Relaxed point defects in Cs2In2Sb3 (P21/c)

Each is one defect in a periodic cell, named by the atoms that it adds and removes. Nearby atoms may have rearranged, and its site needn't be the most stable one. Unless it was free, the lattice is the bulk crystal's, which may come from another functional.

One interstitial O atom (Cs32In32OSb48, charge -2), loosely relaxed in r2SCAN+rVV10:
113
Lattice="0 -15.1823 0 -15.9114 0 0.0306 0.2093 0 -18.0056" pbc="T T T"
Cs -10.026 -15.018 -17.837
Cs -13.304 -3.422 -17.698
Cs -13.335 -11.183 -17.616
Cs -10.265 -7.247 -17.555
O -12.103 -5.535 -16.364
Sb -5.135 -11.028 -16.16
Cs -8.94 -3.531 -16.156
Sb -5.09 -3.446 -16.175
Cs -14.84 -14.866 -16.116
Cs -8.973 -11.165 -16.098
Cs -14.445 -7.047 -16.077
Sb -2.611 -14.764 -15.914
Sb -2.544 -7.186 -15.946
Sb -0.262 -11.181 -14.964
Sb -0.181 -3.533 -14.972
In -2.764 -9.788 -14.859
Sb -7.407 -7.343 -14.851
In -2.729 -2.199 -14.86
Sb -7.392 -14.979 -14.84
Sb -11.854 -9.268 -14.791
In -4.901 -5.906 -14.767
Sb -11.769 -1.28 -14.765
Sb -11.727 -13.487 -14.739
In -4.947 -13.482 -14.744
Sb -11.853 -4.855 -14.524
In -6.357 -9.838 -13.84
In -6.301 -2.271 -13.837
In -1.31 -5.882 -13.7
In -1.378 -13.47 -13.648
In -14.2 -9.772 -13.33
In -9.432 -5.972 -13.262
In -14.161 -2.086 -13.28
In -9.323 -13.62 -13.169
In -10.714 -9.77 -12.3
Sb -3.88 -2.269 -12.25
Sb -3.839 -12.72 -12.185
Sb -3.934 -9.846 -12.248
In -12.906 -6.146 -12.204
Sb -3.774 -5.14 -12.216
In -10.656 -2.091 -12.227
In -12.861 -13.534 -12.12
Sb -8.197 -11.195 -12.113
Sb -8.174 -3.568 -12.121
Sb -15.388 -14.954 -11.98
Sb -15.449 -7.444 -11.985
Cs -6.715 -7.355 -10.988
Sb -12.975 -3.443 -11.024
Cs -6.685 -15.024 -10.939
Sb -13.04 -10.968 -10.941
Sb -10.506 -7.264 -10.905
Cs -0.706 -3.504 -10.853
Sb -10.488 -14.797 -10.821
Cs -0.776 -11.06 -10.815
Cs -2.316 -14.962 -9.396
Cs -2.35 -7.357 -9.373
Cs -5.633 -11.257 -9.122
Cs -5.592 -3.683 -9.133
Cs -10.057 -11.547 -8.876
Cs -10.035 -4.01 -8.888
Cs -13.385 -7.846 -8.66
Cs -13.401 -0.293 -8.691
Cs -14.943 -4.185 -7.255
Cs -14.952 -11.75 -7.243
Sb -5.222 -0.41 -7.161
Sb -5.243 -8.001 -7.15
Cs -9.069 -7.821 -7.089
Cs -9.06 -0.221 -7.097
Sb -2.702 -11.887 -6.921
Sb -2.683 -4.293 -6.915
Sb -0.338 -7.916 -6.039
Sb -0.33 -0.304 -6.039
In -2.881 -9.267 -5.87
Sb -11.917 -2.502 -5.852
In -2.86 -1.671 -5.872
Sb -11.806 -12.947 -5.781
Sb -7.46 -11.635 -5.812
Sb -11.918 -10.078 -5.804
Sb -11.803 -5.368 -5.767
Sb -7.447 -4.064 -5.839
In -5.019 -13.154 -5.722
In -4.998 -5.565 -5.72
In -6.433 -9.14 -4.789
In -6.416 -1.577 -4.826
In -1.434 -13.19 -4.682
In -1.417 -5.619 -4.68
In -14.361 -1.794 -4.353
In -14.375 -9.369 -4.321
In -9.405 -12.954 -4.167
In -9.39 -5.358 -4.171
In -10.783 -1.751 -3.298
Sb -3.874 -13.909 -3.172
In -12.946 -13.024 -3.164
In -10.792 -9.33 -3.229
Sb -3.979 -9.183 -3.231
Sb -3.853 -6.317 -3.166
Sb -3.987 -1.597 -3.241
Sb -8.341 -0.246 -3.162
Sb -8.364 -7.822 -3.104
In -12.924 -5.452 -3.128
Sb -15.496 -11.683 -3.002
Sb -15.476 -4.102 -3.018
Sb -13.113 -8.073 -2.085
Sb -13.1 -0.457 -2.133
Cs -6.759 -11.63 -1.906
Sb -10.57 -4.171 -1.859
Cs -6.735 -4.062 -1.917
Sb -10.6 -11.791 -1.839
Cs -0.823 -0.394 -1.752
Cs -0.824 -7.961 -1.635
Cs -2.409 -11.691 -0.317
Cs -2.352 -4.121 -0.304
Cs -5.778 -7.789 -0.111
Cs -5.745 -0.199 -0.117

One interstitial O atom (Cs32In32OSb48), loosely relaxed in r2SCAN+rVV10:
113
Lattice="0 -15.1823 0 -15.9114 0 0.0306 0.2093 0 -18.0056" pbc="T T T"
Cs -9.937 -14.998 -17.88
Cs -9.955 -7.425 -17.87
Cs -13.291 -3.494 -17.669
Cs -13.261 -11.092 -17.649
O -3.866 -2.679 -16.513
Cs -14.817 -14.746 -16.232
Cs -14.813 -7.22 -16.233
Sb -5.55 -3.742 -16.229
Cs -8.914 -11.153 -16.079
Sb -5.085 -10.942 -16.149
Cs -9.212 -3.517 -16.082
Sb -2.506 -14.535 -15.909
Sb -2.555 -7.111 -15.918
Sb -0.164 -11.033 -14.985
Sb -0.139 -3.471 -15.013
Sb -7.328 -14.9 -14.861
In -2.566 -1.968 -14.914
In -2.72 -9.715 -14.84
Sb -11.79 -8.875 -14.805
Sb -7.402 -7.364 -14.815
Sb -11.838 -1.224 -14.798
Sb -11.693 -13.546 -14.738
In -4.885 -13.388 -14.726
Sb -11.708 -6.014 -14.739
In -4.89 -5.996 -14.659
In -6.417 -2.283 -13.909
In -6.293 -9.815 -13.813
In -1.28 -5.774 -13.694
In -1.276 -13.311 -13.633
In -14.225 -9.55 -13.297
In -14.255 -1.953 -13.299
In -9.266 -13.601 -13.168
In -9.291 -5.999 -13.145
Sb -3.946 -2.252 -12.446
Sb -3.748 -12.635 -12.172
Sb -3.875 -9.771 -12.223
In -10.656 -9.616 -12.249
Sb -3.727 -5.098 -12.206
In -10.717 -1.999 -12.244
In -12.809 -13.48 -12.104
Sb -8.208 -11.132 -12.142
In -12.817 -5.91 -12.107
Sb -8.278 -3.51 -12.143
Sb -15.356 -7.253 -11.967
Sb -15.35 -14.832 -11.948
Sb -12.984 -10.869 -11.051
Sb -13.025 -3.291 -11.06
Cs -6.603 -14.967 -10.967
Cs -6.634 -7.36 -10.898
Sb -10.452 -14.75 -10.821
Sb -10.463 -7.178 -10.81
Cs -0.796 -3.326 -10.782
Cs -0.729 -10.943 -10.739
Cs -2.306 -14.868 -9.365
Cs -2.294 -7.314 -9.338
Cs -5.611 -3.609 -9.176
Cs -5.613 -11.25 -9.107
Cs -10.053 -11.509 -8.851
Cs -10.095 -3.932 -8.868
Cs -13.389 -7.84 -8.619
Cs -13.363 -0.244 -8.626
Cs -14.945 -11.77 -7.194
Sb -5.219 -8.009 -7.17
Cs -14.966 -4.148 -7.227
Sb -5.214 -0.384 -7.202
Cs -9.051 -7.804 -7.079
Cs -9.058 -0.214 -7.086
Sb -2.702 -4.284 -6.951
Sb -2.687 -11.872 -6.895
Sb -0.323 -7.894 -6.011
Sb -0.315 -0.299 -6.021
In -2.862 -9.251 -5.857
Sb -7.483 -4.062 -5.877
In -2.854 -1.659 -5.915
Sb -7.459 -11.659 -5.817
Sb -11.917 -10.089 -5.803
In -5.028 -5.557 -5.76
Sb -11.826 -5.37 -5.761
Sb -11.923 -2.501 -5.806
In -5.005 -13.154 -5.718
Sb -11.788 -12.956 -5.747
In -6.405 -1.582 -4.882
In -6.414 -9.173 -4.83
In -1.441 -13.2 -4.655
In -1.453 -5.583 -4.697
In -14.364 -9.383 -4.311
In -14.366 -1.791 -4.315
In -9.41 -5.373 -4.185
In -9.378 -12.975 -4.144
In -10.777 -9.34 -3.26
In -10.774 -1.748 -3.264
Sb -3.982 -1.622 -3.298
Sb -3.881 -13.941 -3.169
Sb -4.001 -9.147 -3.238
Sb -8.335 -7.836 -3.169
Sb -3.893 -6.281 -3.202
Sb -8.305 -0.275 -3.159
In -12.928 -13.041 -3.128
In -12.963 -5.455 -3.139
Sb -15.474 -11.696 -2.984
Sb -15.503 -4.097 -2.997
Sb -13.103 -8.07 -2.074
Sb -13.1 -0.475 -2.078
Cs -6.784 -4.008 -2.029
Cs -6.707 -11.679 -1.886
Sb -10.6 -4.2 -1.85
Sb -10.57 -11.777 -1.825
Cs -0.853 -7.913 -1.792
Cs -0.866 -0.414 -1.743
Cs -2.416 -11.587 -0.383
Cs -2.465 -4.088 -0.323
Cs -5.738 -7.689 -0.124
Cs -5.526 -0.476 0

One interstitial O atom (Cs32In32OSb48, charge -1, atomic moments summing to 0.4 μB), loosely relaxed in r2SCAN+rVV10:
113
Lattice="0 -15.1823 0 -15.9114 0 0.0306 0.2093 0 -18.0056" pbc="T T T"
Cs -13.478 -11.142 -17.851
Cs -10.16 -14.983 -17.736
Cs -13.335 -3.518 -17.747
Cs -10.289 -7.363 -17.522
Cs -8.764 -11.183 -16.26
O -12.068 -5.584 -16.314
Sb -5.078 -10.98 -16.161
Cs -8.869 -3.551 -16.244
Sb -5.068 -3.409 -16.174
Cs -14.744 -14.846 -16.048
Sb -2.508 -7.175 -15.952
Cs -14.394 -7.147 -15.959
Sb -2.599 -14.745 -15.932
Sb -7.417 -14.926 -14.892
Sb -0.248 -11.185 -14.94
Sb -7.369 -7.305 -14.876
Sb -0.176 -3.526 -14.947
In -2.715 -2.171 -14.856
In -4.941 -13.449 -14.767
Sb -11.799 -12.853 -14.767
Sb -11.865 -9.854 -14.751
In -2.731 -9.765 -14.839
In -4.859 -5.873 -14.786
Sb -11.817 -1.594 -14.752
Sb -11.784 -4.838 -14.515
In -6.302 -2.211 -13.861
In -6.329 -9.798 -13.841
In -1.326 -5.853 -13.697
In -1.403 -13.466 -13.648
In -9.382 -13.52 -13.267
In -9.307 -5.877 -13.26
In -14.287 -9.829 -13.195
In -14.216 -2.092 -13.213
Sb -3.89 -2.228 -12.256
In -12.881 -13.485 -12.16
Sb -3.852 -12.712 -12.187
In -10.691 -9.782 -12.187
Sb -3.912 -9.835 -12.238
Sb -3.786 -5.106 -12.214
In -10.659 -2.079 -12.191
Sb -8.17 -11.177 -12.118
In -12.957 -6.006 -12.13
Sb -8.151 -3.502 -12.091
Sb -15.388 -14.908 -11.977
Sb -15.435 -7.418 -12
Cs -6.733 -14.972 -10.971
Cs -6.697 -7.35 -10.96
Sb -10.526 -7.206 -11.01
Sb -10.524 -14.732 -10.921
Sb -12.998 -3.383 -10.923
Sb -13.043 -10.973 -10.841
Cs -0.751 -3.461 -10.788
Cs -0.83 -11.104 -10.727
Cs -2.349 -14.947 -9.382
Cs -2.349 -7.347 -9.367
Cs -5.635 -11.251 -9.112
Cs -5.582 -3.658 -9.117
Cs -10.017 -4.074 -8.87
Cs -10.005 -11.597 -8.835
Cs -13.37 -0.236 -8.668
Cs -13.361 -7.826 -8.635
Cs -14.947 -11.765 -7.204
Sb -5.245 -8.014 -7.151
Cs -14.943 -4.176 -7.242
Sb -5.25 -0.42 -7.162
Cs -9.064 -7.852 -7.084
Cs -9.08 -0.265 -7.102
Sb -2.716 -11.89 -6.94
Sb -2.69 -4.307 -6.931
Sb -0.332 -7.929 -6.051
Sb -0.337 -0.345 -6.061
In -2.876 -9.276 -5.874
In -2.882 -1.689 -5.883
Sb -11.799 -12.962 -5.794
Sb -7.458 -11.644 -5.804
Sb -11.913 -10.094 -5.813
Sb -11.806 -5.386 -5.774
Sb -7.449 -4.07 -5.834
Sb -11.914 -2.519 -5.835
In -5.023 -13.166 -5.731
In -5.003 -5.575 -5.729
In -6.424 -9.151 -4.783
In -6.432 -1.576 -4.809
In -1.448 -13.23 -4.729
In -1.42 -5.629 -4.705
In -14.37 -1.814 -4.351
In -14.376 -9.392 -4.336
In -9.406 -12.974 -4.169
In -9.389 -5.383 -4.181
In -10.792 -1.779 -3.266
Sb -3.864 -13.916 -3.187
In -12.954 -13.061 -3.191
In -10.788 -9.354 -3.237
Sb -3.969 -9.191 -3.234
Sb -3.845 -6.322 -3.181
Sb -3.988 -1.604 -3.248
Sb -15.514 -11.723 -3.062
Sb -8.364 -7.841 -3.097
In -12.932 -5.467 -3.148
Sb -8.366 -0.26 -3.13
Sb -15.486 -4.124 -3.032
Sb -13.114 -8.083 -2.107
Sb -13.117 -0.481 -2.127
Cs -6.746 -11.647 -1.928
Sb -10.573 -4.223 -1.859
Cs -6.734 -4.076 -1.933
Sb -10.613 -11.814 -1.845
Cs -0.819 -7.932 -1.663
Cs -0.836 -0.388 -1.743
Cs -2.393 -11.682 -0.335
Cs -2.345 -4.105 -0.316
Cs -5.741 -7.765 -0.138
Cs -5.739 -0.191 -0.147

One interstitial S atom (Cs32In32SSb48, charge -2), loosely relaxed in r2SCAN+rVV10:
113
Lattice="0 -15.1823 0 -15.9114 0 0.0306 0.2093 0 -18.0056" pbc="T T T"
Cs -10.077 -15.139 -17.934
Cs -9.923 -7.421 -17.816
Cs -13.331 -11.556 -17.663
Cs -13.293 -3.447 -17.695
Cs -14.843 -7.254 -16.231
Cs -8.999 -11.248 -16.069
Sb -5.141 -11.012 -16.15
Sb -5.132 -3.405 -16.128
Cs -8.979 -3.594 -16.049
Sb -2.59 -7.118 -15.882
Cs -15.021 -14.873 -15.759
Sb -2.683 -14.688 -15.824
Sb -0.255 -11.117 -14.931
Sb -0.216 -3.49 -14.943
Sb -7.416 -14.967 -14.788
In -2.784 -9.744 -14.839
Sb -11.853 -8.935 -14.824
Sb -7.36 -7.331 -14.801
In -2.774 -2.143 -14.815
Sb -11.712 -13.695 -14.68
In -4.998 -13.435 -14.667
Sb -11.723 -6.055 -14.728
In -4.909 -5.842 -14.695
Sb -11.806 -1.378 -14.682
In -6.34 -9.829 -13.822
In -6.337 -2.252 -13.777
In -1.411 -13.403 -13.566
In -1.335 -5.792 -13.648
In -14.282 -9.614 -13.286
In -14.255 -2.052 -13.189
In -9.321 -13.648 -13.088
In -9.309 -6.041 -13.124
In -10.71 -9.676 -12.275
Sb -3.924 -9.796 -12.215
Sb -3.91 -2.232 -12.196
In -12.857 -13.583 -12.062
Sb -3.855 -12.658 -12.121
Sb -8.248 -11.154 -12.135
In -12.831 -5.96 -12.097
Sb -3.782 -5.098 -12.141
Sb -8.251 -3.58 -12.073
In -10.687 -2.043 -12.118
Sb -15.393 -7.292 -11.974
Sb -15.411 -14.91 -11.873
Sb -13.015 -10.948 -11.063
Sb -13.006 -3.375 -10.963
Cs -6.687 -14.975 -10.853
Cs -6.639 -7.36 -10.886
Sb -10.478 -7.258 -10.81
Sb -10.487 -14.756 -10.72
Cs -0.773 -11.022 -10.684
Cs -0.774 -3.413 -10.641
Cs -2.335 -14.874 -9.325
Cs -2.287 -7.303 -9.311
Cs -5.64 -11.215 -9.073
Cs -5.632 -3.611 -9.078
Cs -13.488 -7.937 -8.763
Cs -10.101 -11.359 -8.749
Cs -10.165 -4.147 -8.696
Cs -13.361 -0.275 -8.505
Cs -14.755 -4.381 -7.189
Sb -5.234 -0.363 -7.162
Cs -14.77 -11.631 -7.059
Sb -5.141 -7.997 -7.118
Cs -8.819 -7.81 -7.149
Cs -9.107 -0.335 -7.068
Sb -2.643 -11.823 -6.94
Sb -2.667 -4.229 -6.93
Sb -0.352 -0.268 -6.063
Sb -0.311 -7.821 -5.971
Sb -11.698 -13.121 -5.935
Sb -11.915 -2.539 -5.873
In -2.865 -1.61 -5.893
Sb -7.414 -11.622 -5.802
Sb -11.846 -9.378 -5.771
In -2.798 -9.235 -5.82
Sb -7.482 -4.068 -5.825
In -4.964 -13.112 -5.72
Sb -11.845 -6.24 -5.74
In -4.993 -5.532 -5.728
In -6.358 -9.162 -4.772
In -6.382 -1.566 -4.828
In -1.403 -13.14 -4.696
In -1.445 -5.517 -4.671
In -14.34 -1.86 -4.542
In -9.439 -12.978 -4.248
In -14.281 -9.15 -4.25
In -9.49 -5.477 -4.233
In -12.88 -12.647 -3.452
In -10.605 -1.833 -3.484
Sb -3.83 -13.879 -3.165
In -10.713 -9.222 -3.178
Sb -3.933 -9.148 -3.195
Sb -3.868 -6.267 -3.16
In -12.926 -5.531 -3.174
Sb -3.941 -1.566 -3.245
Sb -8.261 -0.227 -3.158
Sb -15.49 -11.541 -3.055
Sb -8.218 -7.791 -3.064
Sb -15.437 -4.086 -3.019
Sb -12.885 -0.201 -2.722
Cs -6.756 -11.645 -1.952
Cs -6.799 -4.034 -1.975
Sb -10.559 -11.755 -1.884
Sb -13.087 -8.076 -1.853
Sb -10.606 -4.203 -1.89
Cs -0.681 -0.363 -1.908
Cs -0.824 -7.868 -1.77
S -13.615 -0.107 -0.385
Cs -2.364 -11.683 -0.34
Cs -2.387 -3.995 -0.348
Cs -5.691 -7.747 -0.088
Cs -5.727 -0.153 -0.112

One interstitial S atom (Cs32In32SSb48), loosely relaxed in r2SCAN+rVV10:
113
Lattice="0 -15.1823 0 -15.9114 0 0.0306 0.2093 0 -18.0056" pbc="T T T"
Cs -10.051 -15.127 -17.892
Cs -9.972 -7.472 -17.826
Cs -13.33 -11.468 -17.601
Cs -13.31 -3.468 -17.595
Sb -5.124 -10.997 -16.157
Cs -14.852 -7.238 -16.194
Cs -8.983 -11.228 -16.059
Sb -5.11 -3.384 -16.134
Cs -8.96 -3.584 -16.028
Sb -2.594 -7.1 -15.879
Cs -15.006 -14.827 -15.77
Sb -2.673 -14.684 -15.824
Sb -0.243 -11.089 -14.923
Sb -0.217 -3.484 -14.91
Sb -7.415 -14.938 -14.799
In -2.774 -9.723 -14.839
Sb -11.851 -8.908 -14.812
Sb -7.373 -7.31 -14.823
In -2.763 -2.129 -14.797
Sb -11.7 -13.66 -14.677
In -4.991 -13.419 -14.674
Sb -11.715 -6.03 -14.723
In -4.918 -5.826 -14.704
Sb -11.807 -1.341 -14.698
In -6.321 -9.79 -13.85
In -6.315 -2.216 -13.807
In -1.415 -13.375 -13.575
In -1.347 -5.796 -13.627
In -14.267 -9.592 -13.267
In -14.244 -2.02 -13.192
In -9.307 -13.62 -13.088
In -9.3 -6.021 -13.126
In -10.696 -9.646 -12.273
Sb -8.226 -11.119 -12.169
Sb -3.926 -9.78 -12.224
Sb -3.921 -2.223 -12.188
In -10.672 -2.034 -12.162
In -12.846 -13.543 -12.065
Sb -3.857 -12.64 -12.131
In -12.828 -5.945 -12.09
Sb -3.802 -5.088 -12.146
Sb -8.223 -3.552 -12.119
Sb -15.402 -14.873 -11.884
Sb -15.379 -7.279 -11.939
Sb -13.003 -10.917 -11.041
Sb -12.989 -3.352 -10.973
Cs -6.668 -14.977 -10.88
Cs -6.651 -7.373 -10.897
Sb -10.469 -7.228 -10.806
Sb -10.479 -14.766 -10.733
Cs -0.779 -10.983 -10.738
Cs -0.787 -3.388 -10.734
Cs -2.354 -14.892 -9.369
Cs -2.32 -7.324 -9.357
Cs -5.643 -11.219 -9.092
Cs -5.629 -3.655 -9.079
Cs -10.004 -11.449 -8.901
Cs -10.033 -4.018 -8.838
Cs -13.386 -7.895 -8.662
Cs -13.377 -0.285 -8.586
Cs -14.897 -4.342 -7.329
Cs -14.92 -11.742 -7.215
Sb -5.234 -0.392 -7.167
Sb -5.185 -7.997 -7.139
Cs -8.97 -7.768 -7.071
Cs -9.062 -0.254 -7.071
Sb -2.685 -11.866 -6.929
Sb -2.684 -4.277 -6.907
Sb -0.354 -0.325 -6.088
Sb -0.308 -7.879 -6.029
Sb -11.718 -12.839 -5.879
In -2.885 -1.659 -5.882
Sb -7.429 -11.629 -5.811
Sb -11.85 -9.97 -5.841
In -2.83 -9.259 -5.847
Sb -7.45 -4.059 -5.79
Sb -11.916 -2.598 -5.847
In -4.991 -13.147 -5.714
In -4.994 -5.563 -5.699
Sb -11.79 -5.455 -5.705
In -6.363 -9.163 -4.805
In -6.361 -1.575 -4.823
In -1.427 -13.201 -4.703
In -1.431 -5.592 -4.677
In -14.472 -1.957 -4.492
In -14.321 -9.318 -4.348
In -9.371 -12.943 -4.18
In -9.367 -5.396 -4.115
In -10.58 -1.895 -3.376
In -12.905 -12.773 -3.311
In -10.73 -9.311 -3.26
Sb -3.84 -13.893 -3.166
Sb -3.947 -9.172 -3.213
Sb -3.944 -1.574 -3.227
Sb -8.282 -0.236 -3.181
Sb -15.497 -11.63 -3.054
Sb -8.276 -7.843 -3.11
Sb -3.846 -6.3 -3.15
In -12.924 -5.499 -3.078
Sb -15.466 -4.141 -2.964
Sb -12.908 -0.331 -2.718
Sb -13.076 -8.126 -2.037
Sb -10.571 -11.772 -1.853
Cs -6.723 -11.613 -1.902
Cs -6.706 -4.009 -1.888
Sb -10.579 -4.21 -1.779
Cs -0.739 -0.365 -1.801
Cs -0.809 -7.955 -1.747
S -13.596 -0.143 -0.409
Cs -2.357 -11.699 -0.306
Cs -2.378 -4.026 -0.297
Cs -5.698 -7.743 -0.082
Cs -5.732 -0.135 -0.095

One interstitial S atom (Cs32In32SSb48, charge -1, atomic moments summing to 0.5 μB), relaxed in r2SCAN+rVV10:
113
Lattice="0 -15.1823 0 -15.9114 0 0.0306 0.2093 0 -18.0056" pbc="T T T"
Cs -9.983 -15.036 -17.877
Cs -9.992 -7.444 -17.858
Cs -13.298 -11.052 -17.632
Cs -13.17 -3.627 -17.642
S -0.068 -2.161 -17.211
Cs -14.801 -14.479 -16.253
Sb -5.127 -10.977 -16.14
Cs -14.919 -7.146 -16.1
Cs -9.011 -3.572 -16.061
Sb -5.162 -3.392 -16.148
Cs -8.946 -11.161 -16.04
Sb -2.642 -7.086 -15.87
Sb -2.616 -14.684 -15.841
Sb -0.243 -11.024 -14.957
Sb -0.243 -3.415 -15.011
Sb -7.383 -14.886 -14.818
In -2.788 -9.695 -14.822
Sb -11.835 -8.897 -14.777
Sb -7.404 -7.34 -14.822
In -2.816 -2.123 -14.815
Sb -11.853 -1.221 -14.82
Sb -11.682 -13.539 -14.709
In -4.918 -13.415 -14.69
Sb -11.721 -6.034 -14.719
In -4.971 -5.825 -14.701
In -6.315 -9.797 -13.815
In -6.356 -2.195 -13.837
In -1.362 -13.345 -13.636
In -1.437 -5.812 -13.565
In -14.263 -9.589 -13.253
In -14.285 -1.903 -13.331
In -9.286 -13.586 -13.117
In -9.307 -6.012 -13.137
In -10.72 -2.015 -12.285
Sb -3.92 -9.767 -12.197
In -10.696 -9.621 -12.222
Sb -8.273 -3.516 -12.17
Sb -3.977 -2.214 -12.198
In -12.822 -13.501 -12.087
Sb -3.804 -12.632 -12.14
Sb -8.232 -11.103 -12.124
In -12.875 -5.92 -12.103
Sb -3.935 -5.09 -12.115
Sb -15.381 -14.812 -11.941
Sb -15.388 -7.312 -11.907
Sb -13.047 -3.285 -11.101
Sb -13.002 -10.903 -11.014
Cs -6.646 -14.937 -10.907
Cs -6.703 -7.397 -10.876
Sb -10.471 -14.789 -10.8
Sb -10.503 -7.172 -10.804
Cs -0.805 -3.387 -10.783
Cs -0.767 -10.981 -10.733
Cs -2.323 -14.904 -9.37
Cs -2.329 -7.299 -9.356
Cs -5.63 -11.258 -9.089
Cs -5.69 -3.622 -9.112
Cs -10.068 -11.56 -8.856
Cs -10.097 -3.922 -8.911
Cs -13.381 -7.879 -8.613
Cs -13.387 -0.28 -8.63
Cs -14.931 -4.2 -7.253
Cs -14.936 -11.788 -7.205
Sb -5.226 -8.024 -7.174
Sb -5.219 -0.395 -7.181
Cs -9.045 -7.837 -7.081
Cs -9.051 -0.225 -7.062
Sb -2.7 -4.273 -6.963
Sb -2.692 -11.896 -6.91
Sb -0.32 -7.941 -6.04
Sb -0.31 -0.317 -6.032
In -2.861 -9.278 -5.879
Sb -7.461 -4.064 -5.851
In -2.853 -1.661 -5.889
Sb -7.467 -11.662 -5.809
Sb -11.902 -10.104 -5.799
In -5.011 -5.569 -5.771
Sb -11.769 -5.391 -5.796
Sb -11.901 -2.525 -5.84
In -5.012 -13.158 -5.715
Sb -11.794 -12.969 -5.74
In -6.393 -1.583 -4.854
In -6.403 -9.18 -4.828
In -1.43 -13.215 -4.663
In -1.43 -5.612 -4.738
In -14.358 -9.404 -4.318
In -14.355 -1.824 -4.339
In -9.37 -5.387 -4.184
In -9.387 -12.98 -4.135
In -10.774 -9.357 -3.251
In -10.759 -1.76 -3.297
Sb -3.985 -1.587 -3.265
Sb -3.869 -13.905 -3.174
Sb -3.979 -9.187 -3.249
Sb -8.326 -7.858 -3.16
Sb -3.879 -6.323 -3.232
In -12.929 -5.459 -3.183
Sb -8.309 -0.274 -3.16
In -12.933 -13.072 -3.12
Sb -15.475 -11.708 -2.982
Sb -15.48 -4.142 -3.045
Sb -13.095 -8.064 -2.096
Sb -13.072 -0.516 -2.113
Cs -6.725 -11.617 -1.902
Sb -10.554 -4.209 -1.877
Cs -6.731 -4.011 -1.937
Sb -10.578 -11.795 -1.808
Cs -0.828 -7.912 -1.773
Cs -0.818 -0.387 -1.793
Cs -2.525 -4.169 -0.425
Cs -2.407 -11.677 -0.319
Cs -5.729 -7.728 -0.116
Cs -5.681 -0.16 -0.09

One interstitial Ag atom (AgCs32In32Sb48, charge +1), relaxed in r2SCAN+rVV10:
113
Lattice="0 -15.1823 0 -15.9114 0 0.0306 0.2093 0 -18.0056" pbc="T T T"
Cs -9.95 -15.034 -17.891
Cs -9.999 -7.413 -17.861
Cs -13.27 -11.115 -17.655
Cs -13.266 -3.524 -17.67
Cs -14.87 -7.324 -16.388
Cs -14.822 -14.732 -16.292
Sb -5.123 -10.977 -16.173
Sb -5.141 -3.401 -16.173
Cs -8.982 -11.126 -16.082
Cs -8.971 -3.594 -16.087
Sb -2.58 -14.685 -15.931
Sb -2.603 -7.113 -15.92
Sb -0.237 -3.359 -15.194
Sb -0.22 -11.066 -15
In -2.768 -9.736 -14.862
In -2.852 -2.091 -14.858
Sb -7.356 -14.919 -14.838
Sb -11.694 -13.59 -14.751
Sb -11.873 -8.826 -14.81
Sb -7.389 -7.328 -14.836
Sb -11.8 -1.27 -14.837
In -4.91 -13.418 -14.735
Sb -11.802 -5.956 -14.681
In -4.931 -5.832 -14.734
In -6.316 -9.814 -13.842
In -6.334 -2.218 -13.843
In -1.33 -13.385 -13.679
In -1.353 -5.747 -13.744
Ag -14.439 -4.923 -13.571
In -14.253 -1.925 -13.406
In -14.284 -9.557 -13.315
In -9.279 -13.61 -13.161
In -9.291 -6.005 -13.128
In -10.707 -9.679 -12.302
In -10.689 -2.016 -12.275
Sb -3.774 -12.68 -12.184
Sb -8.237 -11.125 -12.169
Sb -3.902 -9.814 -12.244
Sb -3.747 -5.062 -12.204
Sb -3.922 -2.204 -12.23
In -12.834 -13.522 -12.128
Sb -8.247 -3.523 -12.145
Sb -15.374 -14.884 -11.98
Sb -15.334 -7.227 -11.95
In -12.617 -6.038 -11.834
Sb -13.028 -10.9 -11.083
Sb -13.026 -3.307 -11.106
Cs -6.647 -14.945 -10.902
Cs -6.56 -7.343 -10.922
Sb -10.481 -14.775 -10.828
Sb -10.336 -7.309 -10.756
Cs -0.774 -10.992 -10.741
Cs -0.773 -3.34 -10.712
Cs -2.305 -14.887 -9.336
Cs -2.296 -7.308 -9.336
Cs -5.628 -11.247 -9.106
Cs -5.637 -3.648 -9.11
Cs -10.074 -11.536 -8.868
Cs -10.098 -3.956 -8.87
Cs -13.378 -0.267 -8.609
Cs -13.368 -7.92 -8.536
Cs -14.946 -11.801 -7.187
Sb -5.224 -8.012 -7.174
Cs -14.95 -4.195 -7.202
Sb -5.219 -0.413 -7.175
Cs -9.053 -0.238 -7.068
Cs -9.039 -7.831 -7.028
Sb -2.695 -11.884 -6.911
Sb -2.705 -4.29 -6.929
Sb -0.322 -7.924 -6.006
Sb -0.316 -0.334 -6.006
In -2.866 -9.268 -5.87
In -2.861 -1.674 -5.875
Sb -7.469 -11.67 -5.824
Sb -11.899 -10.134 -5.782
Sb -7.48 -4.073 -5.836
Sb -11.92 -2.524 -5.807
In -5.015 -13.163 -5.728
Sb -11.788 -12.995 -5.742
In -5.027 -5.571 -5.745
Sb -11.803 -5.389 -5.747
In -6.407 -1.595 -4.851
In -6.414 -9.186 -4.839
In -1.441 -13.213 -4.674
In -1.453 -5.61 -4.693
In -14.352 -9.418 -4.316
In -14.357 -1.821 -4.31
In -9.383 -12.984 -4.14
In -9.395 -5.387 -4.148
In -10.778 -1.773 -3.263
Sb -3.994 -1.599 -3.253
Sb -3.878 -13.915 -3.181
In -10.773 -9.368 -3.239
Sb -4.004 -9.182 -3.249
Sb -8.334 -7.862 -3.155
Sb -3.895 -6.315 -3.198
Sb -8.327 -0.284 -3.165
In -12.93 -13.069 -3.124
In -12.944 -5.476 -3.127
Sb -15.476 -11.723 -2.987
Sb -15.49 -4.131 -2.996
Sb -13.104 -8.094 -2.078
Sb -13.096 -0.5 -2.074
Cs -6.737 -11.62 -1.925
Cs -0.862 -7.994 -1.868
Cs -6.755 -4.018 -1.936
Sb -10.575 -11.808 -1.811
Sb -10.585 -4.21 -1.825
Cs -0.851 -0.414 -1.777
Cs -2.424 -11.654 -0.383
Cs -2.454 -4.083 -0.406
Cs -5.741 -7.736 -0.14
Cs -5.724 -0.145 -0.134
